Relaxed structures from a DFT study of these cases:
- the reaction iPrOH → OiPr* + H* (by O-H scission; iPrOH = isopropanol) on bare Mo(110)
- the reaction iPrOH → C3H7O* + H* (by C-H scission; iPrOH = isopropanol) on bare Mo(110)
- isopropanol adsorbed on bare Mo(110)

They can include metastable forms and reference structures, such as a clean host or a free molecule. Learned potentials proposed many of the starting structures, and made any amorphous part.

A slab (C3H8Mo64O), relaxed in r2SCAN+rVV10 with the first 32 atoms held:
76
Lattice="10.8912 0 0 -3.6304 10.2683 0 0 0 25" pbc="T T F"
Mo 0.908 1.284 6
Mo 3.63 1.284 6
Mo 6.353 1.284 6
Mo 9.076 1.284 6
Mo 0 3.851 6
Mo 2.723 3.851 6
Mo 5.446 3.851 6
Mo 8.168 3.851 6
Mo -0.908 6.418 6
Mo 1.815 6.418 6
Mo 4.538 6.418 6
Mo 7.261 6.418 6
Mo -1.815 8.985 6
Mo 0.908 8.985 6
Mo 3.63 8.985 6
Mo 6.353 8.985 6
Mo 0 0 8.223
Mo 2.723 0 8.223
Mo 5.446 0 8.223
Mo 8.168 0 8.223
Mo -0.908 2.567 8.223
Mo 1.815 2.567 8.223
Mo 4.538 2.567 8.223
Mo 7.261 2.567 8.223
Mo -1.815 5.134 8.223
Mo 0.908 5.134 8.223
Mo 3.63 5.134 8.223
Mo 6.353 5.134 8.223
Mo -2.723 7.701 8.223
Mo 0 7.701 8.223
Mo 2.723 7.701 8.223
Mo 5.446 7.701 8.223
Mo -0.914 6.423 10.441
Mo 7.265 6.412 10.442
Mo 0.911 1.287 10.457
Mo 3.633 1.283 10.455
Mo 6.354 1.284 10.457
Mo 9.076 1.282 10.458
Mo 2.726 3.844 10.452
Mo 8.168 3.849 10.453
Mo -0.002 3.851 10.454
Mo 5.437 3.854 10.453
Mo 1.822 6.42 10.46
Mo 4.53 6.416 10.46
Mo -1.816 8.988 10.45
Mo 0.917 8.982 10.454
Mo 3.627 8.991 10.457
Mo 6.356 8.987 10.452
Mo 0.868 5.11 12.54
Mo 5.494 7.733 12.537
Mo -0.001 0.012 12.593
Mo 2.731 0 12.588
Mo 8.169 0.001 12.599
Mo 1.815 2.558 12.592
Mo 4.526 2.587 12.589
Mo 7.256 2.57 12.586
Mo 9.981 2.553 12.593
Mo 3.67 5.136 12.636
Mo 6.363 5.147 12.591
Mo 9.058 5.142 12.589
Mo -2.704 7.7 12.594
Mo -0.012 7.697 12.583
Mo 2.677 7.698 12.644
Mo 1.826 10.247 12.591
O 3.213 6.397 14.563
H 4.098 6.627 14.899
H 1.403 5.732 15.194
C 2.316 6.063 15.705
H 3.122 4.075 15.838
H 1.63 8.095 15.839
C 2.938 4.935 16.486
C 2.055 7.325 16.486
H 3.883 5.246 16.941
H 2.977 7.707 16.932
H 2.262 4.628 17.286
H 1.347 7.118 17.291

A slab (C3H8Mo64O), relaxed in r2SCAN+rVV10 with the first 32 atoms held:
76
Lattice="10.8912 0 0 -3.6304 10.2683 0 0 0 25" pbc="T T F"
Mo 0.908 1.284 6
Mo 3.63 1.284 6
Mo 6.353 1.284 6
Mo 9.076 1.284 6
Mo 0 3.851 6
Mo 2.723 3.851 6
Mo 5.446 3.851 6
Mo 8.168 3.851 6
Mo -0.908 6.418 6
Mo 1.815 6.418 6
Mo 4.538 6.418 6
Mo 7.261 6.418 6
Mo -1.815 8.985 6
Mo 0.908 8.985 6
Mo 3.63 8.985 6
Mo 6.353 8.985 6
Mo 0 0 8.223
Mo 2.723 0 8.223
Mo 5.446 0 8.223
Mo 8.168 0 8.223
Mo -0.908 2.567 8.223
Mo 1.815 2.567 8.223
Mo 4.538 2.567 8.223
Mo 7.261 2.567 8.223
Mo -1.815 5.134 8.223
Mo 0.908 5.134 8.223
Mo 3.63 5.134 8.223
Mo 6.353 5.134 8.223
Mo -2.723 7.701 8.223
Mo 0 7.701 8.223
Mo 2.723 7.701 8.223
Mo 5.446 7.701 8.223
Mo 4.534 6.421 10.442
Mo 3.636 8.981 10.441
Mo 6.356 8.985 10.45
Mo 0.907 1.285 10.454
Mo 3.622 1.285 10.452
Mo 6.352 1.291 10.46
Mo 9.07 1.291 10.454
Mo 2.729 3.845 10.454
Mo 5.446 3.842 10.461
Mo 8.175 3.849 10.457
Mo -0.001 3.85 10.456
Mo -0.908 6.416 10.458
Mo 1.814 6.417 10.453
Mo 7.263 6.421 10.452
Mo -1.813 8.988 10.456
Mo 0.908 8.983 10.455
Mo 6.366 5.189 12.537
Mo 1.804 10.224 12.541
Mo 10.888 0.005 12.587
Mo 7.271 2.521 12.644
Mo 1.838 2.563 12.589
Mo 4.526 2.606 12.638
Mo 9.961 2.57 12.59
Mo -1.814 5.135 12.6
Mo 0.911 5.13 12.588
Mo 3.639 5.148 12.591
Mo -2.711 7.706 12.591
Mo -0.012 7.694 12.593
Mo 2.735 7.684 12.589
Mo 5.436 7.717 12.593
Mo -0.917 10.267 12.591
Mo 4.537 10.254 12.582
O 5.861 2.596 14.566
H 5.788 3.506 14.906
H 5.789 0.666 15.186
C 5.831 1.634 15.703
H 7.977 1.6 15.815
H 3.694 1.799 15.857
C 7.12 1.764 16.472
C 4.575 1.877 16.498
H 7.207 2.755 16.926
H 4.59 2.866 16.963
H 7.146 1.02 17.27
H 4.495 1.131 17.29

A slab (C3H8Mo64O), relaxed in r2SCAN+rVV10 with the first 32 atoms held:
76
Lattice="10.8912 0 0 -3.6304 10.2683 0 0 0 25" pbc="T T F"
Mo 0.908 1.284 6
Mo 3.63 1.284 6
Mo 6.353 1.284 6
Mo 9.076 1.284 6
Mo 0 3.851 6
Mo 2.723 3.851 6
Mo 5.446 3.851 6
Mo 8.168 3.851 6
Mo -0.908 6.418 6
Mo 1.815 6.418 6
Mo 4.538 6.418 6
Mo 7.261 6.418 6
Mo -1.815 8.985 6
Mo 0.908 8.985 6
Mo 3.63 8.985 6
Mo 6.353 8.985 6
Mo 0 0 8.223
Mo 2.723 0 8.223
Mo 5.446 0 8.223
Mo 8.168 0 8.223
Mo -0.908 2.567 8.223
Mo 1.815 2.567 8.223
Mo 4.538 2.567 8.223
Mo 7.261 2.567 8.223
Mo -1.815 5.134 8.223
Mo 0.908 5.134 8.223
Mo 3.63 5.134 8.223
Mo 6.353 5.134 8.223
Mo -2.723 7.701 8.223
Mo 0 7.701 8.223
Mo 2.723 7.701 8.223
Mo 5.446 7.701 8.223
Mo 6.356 1.283 10.449
Mo 8.17 3.849 10.449
Mo 2.723 3.851 10.45
Mo -0.909 6.42 10.449
Mo 0.907 8.985 10.448
Mo 0.91 1.287 10.456
Mo 3.632 1.281 10.454
Mo 9.077 1.282 10.456
Mo -0.002 3.851 10.454
Mo 5.43 3.861 10.458
Mo 1.829 6.409 10.459
Mo 4.537 6.416 10.452
Mo 7.262 6.416 10.455
Mo -1.816 8.986 10.456
Mo 3.63 8.986 10.456
Mo 6.352 8.983 10.454
Mo 8.171 0.005 12.594
Mo 1.802 2.549 12.577
Mo 4.537 2.554 12.565
Mo 7.259 2.569 12.586
Mo 9.978 2.565 12.593
Mo -1.816 5.136 12.588
Mo 0.895 5.129 12.564
Mo 6.367 5.142 12.568
Mo -2.719 7.703 12.595
Mo 0.001 7.7 12.586
Mo 2.725 7.718 12.569
Mo 5.461 7.719 12.577
Mo -0.906 10.262 12.592
Mo 1.816 10.267 12.588
Mo 7.259 10.266 12.595
Mo 3.627 5.128 12.701
O 3.625 5.206 14.903
H 4.225 5.87 15.27
H 2.492 3.618 15.388
H 4.855 3.021 15.777
C 3.135 4.305 15.948
H 1.507 5.628 16.422
C 4.302 3.56 16.55
C 2.317 5.106 16.933
H 4.988 4.248 17.052
H 3.946 2.838 17.286
H 2.94 5.842 17.449
H 1.885 4.443 17.684

A slab (C3H8Mo64O), relaxed in r2SCAN+rVV10 with the first 32 atoms held:
76
Lattice="10.8912 0 0 -3.6304 10.2683 0 0 0 25" pbc="T T F"
Mo 0.908 1.284 6
Mo 3.63 1.284 6
Mo 6.353 1.284 6
Mo 9.076 1.284 6
Mo 0 3.851 6
Mo 2.723 3.851 6
Mo 5.446 3.851 6
Mo 8.168 3.851 6
Mo -0.908 6.418 6
Mo 1.815 6.418 6
Mo 4.538 6.418 6
Mo 7.261 6.418 6
Mo -1.815 8.985 6
Mo 0.908 8.985 6
Mo 3.63 8.985 6
Mo 6.353 8.985 6
Mo 0 0 8.223
Mo 2.723 0 8.223
Mo 5.446 0 8.223
Mo 8.168 0 8.223
Mo -0.908 2.567 8.223
Mo 1.815 2.567 8.223
Mo 4.538 2.567 8.223
Mo 7.261 2.567 8.223
Mo -1.815 5.134 8.223
Mo 0.908 5.134 8.223
Mo 3.63 5.134 8.223
Mo 6.353 5.134 8.223
Mo -2.723 7.701 8.223
Mo 0 7.701 8.223
Mo 2.723 7.701 8.223
Mo 5.446 7.701 8.223
Mo 9.075 1.288 10.449
Mo 8.17 3.851 10.449
Mo 4.536 6.418 10.449
Mo 0.905 1.281 10.457
Mo 3.63 1.283 10.458
Mo 6.352 1.283 10.45
Mo 5.447 3.849 10.455
Mo 0.001 3.852 10.453
Mo 2.724 3.853 10.458
Mo -0.908 6.417 10.451
Mo 1.812 6.417 10.45
Mo 7.247 6.427 10.461
Mo -1.813 8.984 10.456
Mo 0.909 8.985 10.452
Mo 3.643 8.974 10.457
Mo 6.351 8.983 10.451
Mo 0.006 0.021 12.575
Mo 2.726 0.004 12.592
Mo 5.447 0.001 12.591
Mo 8.172 0.018 12.566
Mo 1.814 2.567 12.594
Mo 4.538 2.561 12.591
Mo 7.263 2.564 12.589
Mo 9.98 2.571 12.591
Mo -1.811 5.129 12.585
Mo 0.902 5.135 12.591
Mo 3.619 5.123 12.58
Mo 6.35 5.118 12.566
Mo -2.709 7.706 12.576
Mo 0.003 7.701 12.588
Mo 2.715 7.697 12.573
Mo 5.441 7.704 12.689
O 5.496 7.697 14.96
H 7.557 7.827 15.011
H 4.976 8.481 15.187
H 6.81 5.551 15.653
C 6.736 7.697 15.742
H 6.648 9.813 16.13
C 6.858 6.347 16.402
C 6.737 8.875 16.684
H 7.817 6.269 16.916
H 6.051 6.198 17.122
H 7.672 8.904 17.243
H 5.913 8.799 17.4

A slab (C3H8Mo64O), relaxed in r2SCAN+rVV10 with the first 32 atoms held:
76
Lattice="10.8912 0 0 -3.6304 10.2683 0 0 0 25" pbc="T T F"
Mo 0.908 1.284 6
Mo 3.63 1.284 6
Mo 6.353 1.284 6
Mo 9.076 1.284 6
Mo 0 3.851 6
Mo 2.723 3.851 6
Mo 5.446 3.851 6
Mo 8.168 3.851 6
Mo -0.908 6.418 6
Mo 1.815 6.418 6
Mo 4.538 6.418 6
Mo 7.261 6.418 6
Mo -1.815 8.985 6
Mo 0.908 8.985 6
Mo 3.63 8.985 6
Mo 6.353 8.985 6
Mo 0 0 8.223
Mo 2.723 0 8.223
Mo 5.446 0 8.223
Mo 8.168 0 8.223
Mo -0.908 2.567 8.223
Mo 1.815 2.567 8.223
Mo 4.538 2.567 8.223
Mo 7.261 2.567 8.223
Mo -1.815 5.134 8.223
Mo 0.908 5.134 8.223
Mo 3.63 5.134 8.223
Mo 6.353 5.134 8.223
Mo -2.723 7.701 8.223
Mo 0 7.701 8.223
Mo 2.723 7.701 8.223
Mo 5.446 7.701 8.223
Mo 0.907 1.284 10.449
Mo 6.352 1.285 10.449
Mo 0.908 8.983 10.448
Mo 3.627 8.984 10.45
Mo 3.633 1.282 10.454
Mo 9.09 1.276 10.457
Mo 2.72 3.848 10.458
Mo 5.445 3.85 10.457
Mo 8.168 3.849 10.452
Mo -0.001 3.852 10.453
Mo -0.907 6.417 10.45
Mo 1.815 6.415 10.454
Mo 4.539 6.42 10.457
Mo 7.262 6.417 10.456
Mo -1.828 8.995 10.46
Mo 6.354 8.987 10.453
Mo 2.732 0.006 12.572
Mo -0.907 2.57 12.575
Mo 1.822 2.582 12.577
Mo 4.545 2.569 12.589
Mo 7.258 2.564 12.589
Mo -1.814 5.131 12.588
Mo 0.906 5.138 12.59
Mo 3.632 5.136 12.593
Mo 6.353 5.132 12.593
Mo 0.006 7.695 12.582
Mo 2.719 7.702 12.593
Mo 5.429 7.689 12.583
Mo 8.168 7.683 12.57
Mo 1.817 10.267 12.586
Mo 4.519 10.256 12.563
Mo 7.257 10.267 12.695
H 6.27 9.791 15.032
O 7.175 10.141 14.975
H 2.496 0.192 15.226
H -2.571 8.418 15.18
C -2.855 9.288 15.798
C -1.629 10.094 16.135
H 1.738 0.694 16.742
H 6.377 8.241 16.696
H -0.91 9.477 16.674
C 7.252 8.821 17.002
H 7.876 8.176 17.622
H 6.925 9.672 17.602

A slab (C3H8Mo64O), relaxed in r2SCAN+rVV10 with the first 32 atoms held:
76
Lattice="10.8912 0 0 -3.6304 10.2683 0 0 0 25" pbc="T T F"
Mo 0.908 1.284 6
Mo 3.63 1.284 6
Mo 6.353 1.284 6
Mo 9.076 1.284 6
Mo 0 3.851 6
Mo 2.723 3.851 6
Mo 5.446 3.851 6
Mo 8.168 3.851 6
Mo -0.908 6.418 6
Mo 1.815 6.418 6
Mo 4.538 6.418 6
Mo 7.261 6.418 6
Mo -1.815 8.985 6
Mo 0.908 8.985 6
Mo 3.63 8.985 6
Mo 6.353 8.985 6
Mo 0 0 8.223
Mo 2.723 0 8.223
Mo 5.446 0 8.223
Mo 8.168 0 8.223
Mo -0.908 2.567 8.223
Mo 1.815 2.567 8.223
Mo 4.538 2.567 8.223
Mo 7.261 2.567 8.223
Mo -1.815 5.134 8.223
Mo 0.908 5.134 8.223
Mo 3.63 5.134 8.223
Mo 6.353 5.134 8.223
Mo -2.723 7.701 8.223
Mo 0 7.701 8.223
Mo 2.723 7.701 8.223
Mo 5.446 7.701 8.223
Mo 0.003 3.848 10.44
Mo 2.72 3.852 10.443
Mo -0.905 6.422 10.449
Mo 1.815 6.42 10.45
Mo 0.906 1.284 10.452
Mo 3.629 1.284 10.456
Mo 6.356 1.279 10.455
Mo 9.067 1.287 10.454
Mo 5.452 3.849 10.467
Mo 8.16 3.848 10.461
Mo 4.547 6.414 10.454
Mo 7.257 6.421 10.459
Mo -1.815 8.987 10.461
Mo 0.912 8.987 10.455
Mo 3.635 8.984 10.45
Mo 6.354 8.983 10.457
Mo -1.762 5.17 12.535
Mo 8.159 0.017 12.59
Mo 10.886 0 12.587
Mo 4.507 2.549 12.573
Mo -0.897 2.581 12.596
Mo 1.787 2.574 12.577
Mo 7.305 2.564 12.632
Mo 0.925 5.129 12.597
Mo 3.613 5.143 12.574
Mo 6.306 5.13 12.643
Mo -2.722 7.7 12.605
Mo -0.001 7.71 12.589
Mo 2.729 7.699 12.592
Mo 5.455 7.685 12.59
Mo 1.819 10.246 12.578
Mo -0.917 10.25 12.589
O 6.915 3.853 14.591
H 7.843 4.11 14.761
H 4.289 3.256 15.004
H 5.339 1.808 15.211
C 5.03 2.759 15.654
H 5.163 5.526 15.757
C 6.211 3.659 15.895
C 5.85 5.019 16.44
H 6.945 3.153 16.529
H 4.522 2.544 16.596
H 6.735 5.646 16.566
H 5.362 4.91 17.41

A slab (C3H8Mo64O), relaxed in r2SCAN+rVV10 with the first 32 atoms held:
76
Lattice="10.8912 0 0 -3.6304 10.2683 0 0 0 25" pbc="T T F"
Mo 0.908 1.284 6
Mo 3.63 1.284 6
Mo 6.353 1.284 6
Mo 9.076 1.284 6
Mo 0 3.851 6
Mo 2.723 3.851 6
Mo 5.446 3.851 6
Mo 8.168 3.851 6
Mo -0.908 6.418 6
Mo 1.815 6.418 6
Mo 4.538 6.418 6
Mo 7.261 6.418 6
Mo -1.815 8.985 6
Mo 0.908 8.985 6
Mo 3.63 8.985 6
Mo 6.353 8.985 6
Mo 0 0 8.223
Mo 2.723 0 8.223
Mo 5.446 0 8.223
Mo 8.168 0 8.223
Mo -0.908 2.567 8.223
Mo 1.815 2.567 8.223
Mo 4.538 2.567 8.223
Mo 7.261 2.567 8.223
Mo -1.815 5.134 8.223
Mo 0.908 5.134 8.223
Mo 3.63 5.134 8.223
Mo 6.353 5.134 8.223
Mo -2.723 7.701 8.223
Mo 0 7.701 8.223
Mo 2.723 7.701 8.223
Mo 5.446 7.701 8.223
Mo 3.615 1.274 10.433
Mo 9.08 1.275 10.437
Mo 1.822 6.418 10.444
Mo 7.258 6.435 10.43
Mo 0.908 1.28 10.455
Mo 6.349 1.291 10.466
Mo -0.002 3.847 10.451
Mo 2.725 3.846 10.455
Mo 5.448 3.85 10.466
Mo 8.16 3.858 10.467
Mo -0.914 6.419 10.458
Mo 4.543 6.418 10.46
Mo -1.817 8.984 10.453
Mo 0.906 8.986 10.454
Mo 3.631 8.987 10.452
Mo 6.353 8.985 10.452
Mo 0 0.013 12.581
Mo 2.737 0.007 12.595
Mo 8.158 0.015 12.585
Mo 1.883 2.548 12.584
Mo 7.323 2.522 12.613
Mo 4.523 2.585 12.633
Mo 9.975 2.57 12.606
Mo 0.917 5.118 12.609
Mo 6.333 5.144 12.637
Mo 3.533 5.186 12.6
Mo 9.053 5.165 12.588
Mo -0.023 7.72 12.581
Mo 2.719 7.704 12.589
Mo 5.455 7.667 12.587
Mo 8.157 7.697 12.587
Mo 1.817 10.259 12.58
H -0.535 4.238 13.69
O 6.001 3.451 14.012
C 5.974 3.374 15.48
H 3.852 3.774 15.54
H 8.125 3.285 15.637
H 5.848 2.307 15.697
H 7.446 4.921 15.741
H 4.883 5.215 15.699
C 7.291 3.875 16.023
C 4.781 4.16 15.971
H 7.289 3.805 17.112
H 4.707 4.09 17.058

A slab (C3H8Mo64O), relaxed in r2SCAN+rVV10 with the first 32 atoms held:
76
Lattice="10.8912 0 0 -3.6304 10.2683 0 0 0 25" pbc="T T F"
Mo 0.908 1.284 6
Mo 3.63 1.284 6
Mo 6.353 1.284 6
Mo 9.076 1.284 6
Mo 0 3.851 6
Mo 2.723 3.851 6
Mo 5.446 3.851 6
Mo 8.168 3.851 6
Mo -0.908 6.418 6
Mo 1.815 6.418 6
Mo 4.538 6.418 6
Mo 7.261 6.418 6
Mo -1.815 8.985 6
Mo 0.908 8.985 6
Mo 3.63 8.985 6
Mo 6.353 8.985 6
Mo 0 0 8.223
Mo 2.723 0 8.223
Mo 5.446 0 8.223
Mo 8.168 0 8.223
Mo -0.908 2.567 8.223
Mo 1.815 2.567 8.223
Mo 4.538 2.567 8.223
Mo 7.261 2.567 8.223
Mo -1.815 5.134 8.223
Mo 0.908 5.134 8.223
Mo 3.63 5.134 8.223
Mo 6.353 5.134 8.223
Mo -2.723 7.701 8.223
Mo 0 7.701 8.223
Mo 2.723 7.701 8.223
Mo 5.446 7.701 8.223
Mo 6.356 1.281 10.45
Mo 2.745 3.869 10.429
Mo -0.907 6.418 10.431
Mo 7.258 6.41 10.45
Mo 6.341 8.975 10.447
Mo 0.901 1.285 10.462
Mo 3.628 1.291 10.464
Mo 9.074 1.282 10.455
Mo 0.002 3.844 10.456
Mo 5.448 3.842 10.456
Mo 8.178 3.836 10.456
Mo 1.812 6.424 10.453
Mo 4.539 6.427 10.454
Mo -1.814 8.993 10.456
Mo 0.898 8.996 10.456
Mo 3.628 8.988 10.458
Mo 8.164 7.641 12.546
Mo 5.416 0.009 12.593
Mo 8.182 0.002 12.591
Mo 1.791 2.599 12.631
Mo 4.552 2.556 12.6
Mo 7.278 2.555 12.589
Mo -1.808 5.131 12.593
Mo 3.626 5.145 12.601
Mo 6.351 5.123 12.581
Mo 0.874 5.198 12.555
Mo -0.032 7.709 12.598
Mo 2.722 7.702 12.59
Mo 5.427 7.687 12.589
Mo -0.899 10.226 12.648
Mo 7.228 10.266 12.575
Mo -0.878 2.613 12.67
H 3.278 3.48 13.695
O 1.248 0.093 14.485
C 0.625 2.458 14.624
H -0.489 2.614 14.732
H -2.325 9.523 14.973
H 1.027 3.346 15.122
C 0.988 1.241 15.442
H 3.063 1.73 15.694
H 0.137 0.877 16.027
C 2.217 1.403 16.302
H 2.483 0.468 16.8
H 2.025 2.154 17.07
